Relaxed structures: P-3m1 La2O2S(01-11) on Fm-3m KCl(100)

5 cells of La2O2S(01-11) on 8 of KCl(100), with [10-1-1] along [01-3]; the film is strained by +1.7% and −2.4% in the plane and +0.6% along its normal. The learned potential PET-MAD placed the film on the substrate, for up to three pairs of terminations. DFT then relaxed up to 6 Å on each side of the interface, with the rest of the substrate held and the rest of the film rigid, and the same atoms of each slab alone.

The interface (48 Cl, 48 K, 60 La, 60 O and 30 S atoms), relaxed in r2SCAN+rVV10:
246
Lattice="4.4126 8.8252 0 -13.2377 8.8252 0 0 0 50.4" pbc="T T F"
Cl -0.003 0.002 7.508
K -2.207 2.208 7.533
Cl -4.415 4.414 7.508
Cl -0.002 4.414 7.508
K -6.62 6.621 7.533
K -2.207 6.621 7.533
K 2.205 6.621 7.533
Cl -8.828 8.827 7.508
Cl -4.415 8.827 7.508
Cl -0.002 8.827 7.508
K -11.033 11.033 7.533
K -6.62 11.033 7.533
K -2.207 11.033 7.533
Cl -8.828 13.239 7.508
Cl -4.415 13.239 7.508
K -6.62 15.446 7.533
Cl -2.204 2.209 10.626
K -4.405 4.418 10.626
K 0.007 4.418 10.626
Cl -6.617 6.622 10.626
Cl -2.204 6.622 10.626
Cl 2.209 6.622 10.626
K -13.23 8.83 10.626
K -8.818 8.83 10.626
K -4.405 8.83 10.626
K 0.007 8.83 10.626
Cl -11.029 11.035 10.626
Cl -6.617 11.035 10.626
Cl -2.204 11.035 10.626
K -8.818 13.243 10.626
K -4.405 13.243 10.626
Cl -6.616 15.447 10.626
Cl 0 0 13.75
K -2.206 2.206 13.75
Cl -4.413 4.413 13.75
Cl 0 4.413 13.75
K -6.619 6.619 13.75
K -2.206 6.619 13.75
K 2.206 6.619 13.75
Cl -8.825 8.825 13.75
Cl -4.413 8.825 13.75
Cl 0 8.825 13.75
K -11.031 11.031 13.75
K -6.619 11.031 13.75
K -2.206 11.031 13.75
Cl -8.825 13.238 13.75
Cl -4.413 13.238 13.75
K -6.619 15.444 13.75
K 0 0 16.87
Cl -2.206 2.206 16.87
K -4.413 4.413 16.87
K 0 4.413 16.87
Cl -6.619 6.619 16.87
Cl -2.206 6.619 16.87
Cl 2.206 6.619 16.87
K -8.825 8.825 16.87
K -4.413 8.825 16.87
K 0 8.825 16.87
Cl -11.031 11.031 16.87
Cl -6.619 11.031 16.87
Cl -2.206 11.031 16.87
K -8.825 13.238 16.87
K -4.413 13.238 16.87
Cl -6.619 15.444 16.87
K -6.593 6.647 19.938
K -2.213 6.641 19.938
K -2.226 2.183 20.034
Cl -4.389 4.404 19.993
Cl -0.017 4.361 19.985
K 2.185 6.594 19.967
Cl 0.009 8.834 20.005
Cl 4.397 8.816 20.019
Cl -8.814 8.86 20.006
Cl -4.408 8.887 19.956
K -11.034 11.004 19.984
K -2.193 11.055 19.978
Cl -8.831 13.218 20.027
Cl -4.414 13.252 19.962
K -6.608 15.452 19.984
K -6.609 11.055 20.055
Cl -2.22 6.685 22.944
Cl -6.534 6.814 22.941
K -0.054 4.213 23.04
Cl 2.179 6.52 23.028
K -4.396 13.384 23.036
K -4.481 4.465 23.09
K 0.066 8.757 23.131
K -8.726 8.916 23.142
K -4.326 8.991 23.059
Cl -2.256 11.203 23.079
K -8.968 13.197 23.14
Cl -6.54 15.4 23.077
K -8.778 17.494 23.116
Cl -11.066 10.879 23.152
Cl -2.28 2.111 23.353
Cl -6.629 11.169 23.49
O -0.099 2.882 25.74
O -3.77 9.683 25.724
O -11.732 8.102 25.772
O -5.342 13.331 25.762
O -1.9 6.27 26.029
La -9.821 6.764 26.31
La -11.512 10.365 26.303
La -3.544 11.986 26.345
S 1.168 7.902 26.44
La -1.867 8.517 26.427
S -8.551 9.556 26.413
S -10.192 13.164 26.399
La 0.001 5.07 26.482
S -6.736 6.011 26.502
S -0.548 11.385 26.466
La -2.036 1.861 26.65
La -7.281 12.351 26.67
La -5.646 8.807 26.77
La -9.143 15.947 26.788
La -3.816 5.32 26.905
O -0.252 0.583 27.508
O -5.508 11.068 27.517
O -7.27 14.611 27.476
O -1.95 4.007 27.608
O -3.796 7.584 27.608
O -9.306 6.997 28.678
O -1.359 8.786 28.734
O -11.04 10.559 28.688
O -3.112 12.273 28.694
O 0.472 5.261 28.766
La -7.412 5.739 29.443
La -9.171 9.271 29.444
La 0.554 7.548 29.482
La -1.206 11.05 29.474
La -10.883 12.804 29.471
S -7.966 12.067 29.626
S -4.442 5.016 29.71
S -6.236 8.541 29.67
S 1.725 10.313 29.665
S -9.731 15.619 29.657
La 0.258 0.767 29.826
La -5.042 11.331 29.848
La -6.799 14.862 29.829
La -1.489 4.265 29.894
La -3.281 7.818 29.898
O 0.412 3.014 30.616
O -1.372 6.556 30.619
O -11.084 8.312 30.591
O -3.147 10.088 30.625
O -4.91 13.604 30.598
O -6.955 5.977 31.863
O 0.988 7.742 31.863
O -8.72 9.507 31.863
O -0.777 11.273 31.863
O -10.485 13.038 31.863
La -5.068 4.715 32.634
La 2.875 6.48 32.634
La -6.833 8.245 32.634
La 1.11 10.01 32.634
La -8.598 11.775 32.634
S -0.356 0.443 32.804
S -2.121 3.973 32.804
S -3.886 7.503 32.804
S -5.651 11.033 32.804
S -7.416 14.563 32.804
La 0.829 3.223 32.973
La -0.936 6.753 32.973
La -10.644 8.518 32.973
La -2.701 10.283 32.973
La -4.466 13.813 32.973
O 0.95 5.49 33.747
O -8.758 7.255 33.747
O -0.815 9.02 33.747
O -10.523 10.785 33.747
O -2.58 12.55 33.747
O -4.637 4.93 35.008
O 3.306 6.695 35.008
O -6.402 8.46 35.008
O 1.54 10.225 35.008
O -8.167 11.99 35.008
La -2.751 3.667 35.779
La -4.516 7.197 35.779
La 3.427 8.962 35.779
La -6.281 10.728 35.779
La -8.046 14.258 35.779
S 0.196 2.926 35.949
S -1.569 6.456 35.949
S -11.276 8.221 35.949
S -3.334 9.986 35.949
S -5.099 13.516 35.949
La 1.382 5.705 36.118
La -8.326 7.47 36.118
La -0.384 9.235 36.118
La -10.091 11 36.118
La -2.148 12.765 36.118
O -6.44 6.207 36.892
O 1.503 7.972 36.892
O -8.205 9.737 36.892
O -0.262 11.502 36.892
O -9.97 13.267 36.892
O -2.32 3.882 38.153
O -4.085 7.412 38.153
O 3.858 9.177 38.153
O -5.85 10.942 38.153
O -7.615 14.473 38.153
La -0.435 2.615 38.875
La -2.2 6.145 38.875
La -3.965 9.675 38.875
La -5.73 13.205 38.875
La -7.495 16.735 38.875
S 0.75 5.412 39.068
S -8.958 7.177 39.068
S -1.015 8.942 39.068
S -10.723 10.707 39.068
S -2.78 12.472 39.068
La -4.254 2.908 39.278
La -6.019 6.438 39.278
La 1.923 8.203 39.278
La -7.785 9.968 39.278
La -9.55 13.498 39.278
O -2.36 1.65 40.026
O -4.125 5.18 40.026
O -5.89 8.71 40.026
O -7.655 12.24 40.026
O -9.42 15.77 40.026
O 0.031 2.841 41.174
O -1.734 6.372 41.174
O -11.442 8.137 41.174
O -3.499 9.902 41.174
O -5.264 13.432 41.174
La 0.094 5.082 41.947
La -9.613 6.846 41.947
La -1.671 8.612 41.947
La -11.379 10.377 41.947
La -3.436 12.142 41.947
S -6.697 6.102 42.291
S 1.246 7.867 42.291
S -8.462 9.632 42.291
S -0.519 11.397 42.291
S -10.227 13.162 42.291
La -1.902 1.876 42.36
La -3.667 5.406 42.36
La -5.432 8.936 42.36
La -7.197 12.466 42.36
La -8.962 15.996 42.36
O -0.024 0.607 42.925
O -1.789 4.137 42.925
O -3.554 7.667 42.925
O -5.319 11.197 42.925
O -7.084 14.727 42.925

The strained slab of P-3m1 La2O2S(01-11) alone (60 La, 60 O and 30 S atoms), relaxed in r2SCAN+rVV10:
150
Lattice="4.4126 8.8252 0 -13.2377 8.8252 0 0 0 30.24" pbc="T T F"
O -0.187 2.733 6.537
O -1.952 6.263 6.537
O -11.66 8.028 6.537
O -3.717 9.793 6.537
O -5.482 13.323 6.537
La -0.079 4.993 7.113
La -9.787 6.758 7.113
La -1.845 8.523 7.113
La -11.552 10.288 7.113
La -3.61 12.053 7.113
S -6.759 6.066 7.187
S 1.184 7.831 7.187
S -8.524 9.595 7.187
S -0.581 11.361 7.187
S -10.289 13.126 7.187
La -2.081 1.786 7.521
La -3.846 5.316 7.521
La -5.611 8.846 7.521
La -7.376 12.376 7.521
La -9.142 15.906 7.521
O -0.245 0.497 8.294
O -2.01 4.028 8.294
O -3.775 7.558 8.294
O -5.54 11.088 8.294
O -7.305 14.618 8.294
O 0.398 5.231 9.446
O -9.31 6.996 9.446
O -1.367 8.761 9.446
O -11.075 10.527 9.446
O -3.132 12.292 9.446
La -7.418 5.738 10.2
La 0.525 7.503 10.2
La -9.183 9.268 10.2
La -1.24 11.033 10.2
La -10.948 12.798 10.2
S -4.476 5.002 10.408
S -6.241 8.532 10.408
S 1.702 10.297 10.408
S -8.006 12.062 10.408
S -9.771 15.592 10.408
La 0.231 0.734 10.606
La -1.534 4.264 10.606
La -3.299 7.794 10.606
La -5.064 11.324 10.606
La -6.829 14.854 10.606
O 0.362 3.005 11.348
O -1.404 6.535 11.348
O -11.111 8.3 11.348
O -3.169 10.065 11.348
O -4.934 13.595 11.348
O -6.995 5.958 12.602
O 0.948 7.723 12.602
O -8.76 9.488 12.602
O -0.817 11.253 12.602
O -10.525 13.018 12.602
La -5.108 4.696 13.373
La 2.835 6.461 13.373
La -6.873 8.226 13.373
La 1.07 9.991 13.373
La -8.638 11.756 13.373
S -0.396 0.424 13.543
S -2.161 3.954 13.543
S -3.926 7.484 13.543
S -5.691 11.014 13.543
S -7.456 14.544 13.543
La 0.789 3.203 13.712
La -0.976 6.733 13.712
La -10.684 8.499 13.712
La -2.741 10.264 13.712
La -4.506 13.794 13.712
O 0.91 5.47 14.486
O -8.797 7.235 14.486
O -0.855 9 14.486
O -10.563 10.765 14.486
O -2.62 12.53 14.486
O -4.677 4.91 15.747
O 3.266 6.676 15.747
O -6.442 8.441 15.747
O 1.501 10.206 15.747
O -8.207 11.971 15.747
La -2.791 3.648 16.518
La -4.556 7.178 16.518
La 3.387 8.943 16.518
La -6.321 10.708 16.518
La -8.086 14.238 16.518
S 0.157 2.906 16.688
S -1.609 6.436 16.688
S -11.316 8.202 16.688
S -3.374 9.966 16.688
S -5.139 13.497 16.688
La 1.342 5.686 16.857
La -8.366 7.451 16.857
La -0.423 9.216 16.857
La -10.131 10.981 16.857
La -2.188 12.746 16.857
O -6.48 6.188 17.631
O 1.463 7.953 17.631
O -8.245 9.718 17.631
O -0.302 11.483 17.631
O -10.01 13.248 17.631
O -2.36 3.863 18.891
O -4.125 7.393 18.891
O 3.818 9.158 18.891
O -5.89 10.923 18.891
O -7.655 14.453 18.891
La -0.475 2.595 19.614
La -2.24 6.125 19.614
La -4.005 9.655 19.614
La -5.77 13.185 19.614
La -7.535 16.716 19.614
S 0.71 5.393 19.807
S -8.998 7.157 19.807
S -1.055 8.923 19.807
S -10.763 10.688 19.807
S -2.82 12.453 19.807
La -4.294 2.888 20.017
La -6.059 6.418 20.017
La 1.883 8.184 20.017
La -7.824 9.948 20.017
La -9.589 13.479 20.017
O -2.4 1.63 20.765
O -4.165 5.16 20.765
O -5.93 8.69 20.765
O -7.695 12.221 20.765
O -9.46 15.751 20.765
O -0.009 2.822 21.913
O -1.774 6.352 21.913
O -11.482 8.117 21.913
O -3.539 9.882 21.913
O -5.304 13.412 21.913
La 0.054 5.062 22.686
La -9.653 6.827 22.686
La -1.711 8.592 22.686
La -11.418 10.357 22.686
La -3.476 12.122 22.686
S -6.737 6.083 23.03
S 1.206 7.848 23.03
S -8.502 9.613 23.03
S -0.559 11.378 23.03
S -10.267 13.143 23.03
La -1.942 1.857 23.099
La -3.707 5.387 23.099
La -5.472 8.917 23.099
La -7.237 12.447 23.099
La -9.002 15.977 23.099
O -0.064 0.588 23.664
O -1.829 4.118 23.664
O -3.594 7.648 23.664
O -5.359 11.178 23.664
O -7.124 14.708 23.664
